Relaxed structures: I41/amd TiO2(101) on P-3m1 HfS2(0001)

3 cells of TiO2(101) on 5 of HfS2(0001), with [010] along [11-20]; the film is strained by +2.3% and −4.1% in the plane and +1.3% along its normal. The learned potential PET-MAD placed the film on the substrate, for up to three pairs of terminations. DFT then relaxed up to 6 Å on each side of the interface, with the rest of the substrate held and the rest of the film rigid, and the same atoms of each slab alone.

The strained slab of I41/amd TiO2(101) alone (72 O and 36 Ti atoms), relaxed in r2SCAN+rVV10:
108
Lattice="3.6298 0 0 -1.8149 15.7176 0 0 0 33.6" pbc="T T F"
O 1.77 2.655 6.781
O -0.045 7.894 6.781
O 1.77 13.133 6.781
O -0.045 0.437 7.314
O 1.77 5.676 7.314
O -0.045 10.915 7.314
Ti 1.77 1.028 7.586
Ti -0.045 6.268 7.586
Ti 1.77 11.507 7.586
Ti 1.77 3.804 8.231
Ti -0.045 9.043 8.231
Ti 1.77 14.283 8.231
O -0.045 4.294 8.252
O 1.77 9.533 8.252
O -0.045 14.772 8.252
O 1.77 1.949 9.123
O -0.045 7.188 9.123
O 1.77 12.427 9.123
O 1.77 4.159 10.28
O -0.045 9.398 10.28
O 1.77 14.637 10.28
Ti 1.77 2.418 11.049
Ti -0.045 7.657 11.05
Ti 1.77 12.896 11.05
O -0.045 1.93 11.187
O 1.77 7.169 11.187
O -0.045 12.408 11.188
O 1.77 0.458 11.763
O -0.045 5.697 11.764
O 1.77 10.936 11.764
Ti 3.585 0.011 11.916
Ti 1.77 5.251 11.916
Ti -0.045 10.49 11.916
O 1.77 3.447 12.638
O -0.045 8.686 12.638
O 1.77 13.926 12.638
O -0.043 0.373 13.839
O 1.772 5.613 13.839
O -0.043 10.852 13.839
Ti 1.772 3.809 14.559
Ti -0.043 9.048 14.559
Ti 1.772 14.288 14.559
O -0.045 3.356 14.729
O 1.77 8.595 14.729
O -0.045 13.835 14.729
O 1.771 1.894 15.308
O -0.044 7.133 15.308
O 1.771 12.372 15.308
Ti -0.045 1.443 15.478
Ti 1.77 6.682 15.478
Ti -0.045 11.921 15.478
O 1.77 4.879 16.2
O -0.045 10.118 16.2
O 1.77 15.357 16.2
O -0.043 1.805 17.4
O 1.772 7.044 17.4
O -0.043 12.283 17.4
Ti 3.587 0.001 18.121
Ti 1.772 5.241 18.121
Ti -0.043 10.48 18.121
O -0.045 4.788 18.291
O 1.77 10.027 18.291
O -0.045 15.266 18.291
O 1.771 3.325 18.87
O -0.044 8.564 18.87
O 1.771 13.803 18.87
Ti -0.045 2.874 19.04
Ti 1.77 8.113 19.04
Ti -0.045 13.353 19.04
O -0.045 1.071 19.761
O 1.77 6.31 19.761
O -0.045 11.549 19.761
O -0.043 3.236 20.962
O 1.772 8.475 20.962
O -0.043 13.715 20.962
Ti -0.043 1.433 21.683
Ti 1.772 6.672 21.683
Ti -0.043 11.911 21.683
O 1.77 0.98 21.853
O -0.045 6.219 21.853
O 1.77 11.458 21.853
O 1.771 4.745 22.4
O -0.044 9.984 22.4
O 1.771 15.223 22.4
Ti -0.044 4.269 22.547
Ti 1.771 9.508 22.547
Ti -0.044 14.747 22.547
O -0.046 2.525 23.317
O 1.769 7.765 23.317
O -0.046 13.004 23.317
O -0.043 4.732 24.472
O 1.772 9.971 24.472
O -0.043 15.211 24.472
O 1.77 2.375 25.334
O -0.045 7.614 25.334
O 1.77 12.854 25.334
Ti -0.045 2.88 25.37
Ti 1.77 8.119 25.37
Ti -0.045 13.358 25.37
Ti 1.771 0.422 26.004
Ti -0.044 5.661 26.004
Ti 1.771 10.9 26.004
O -0.044 1.002 26.302
O 1.771 6.242 26.302
O -0.044 11.481 26.302
O -0.046 4.022 26.813
O 1.769 9.261 26.813
O -0.046 14.5 26.813
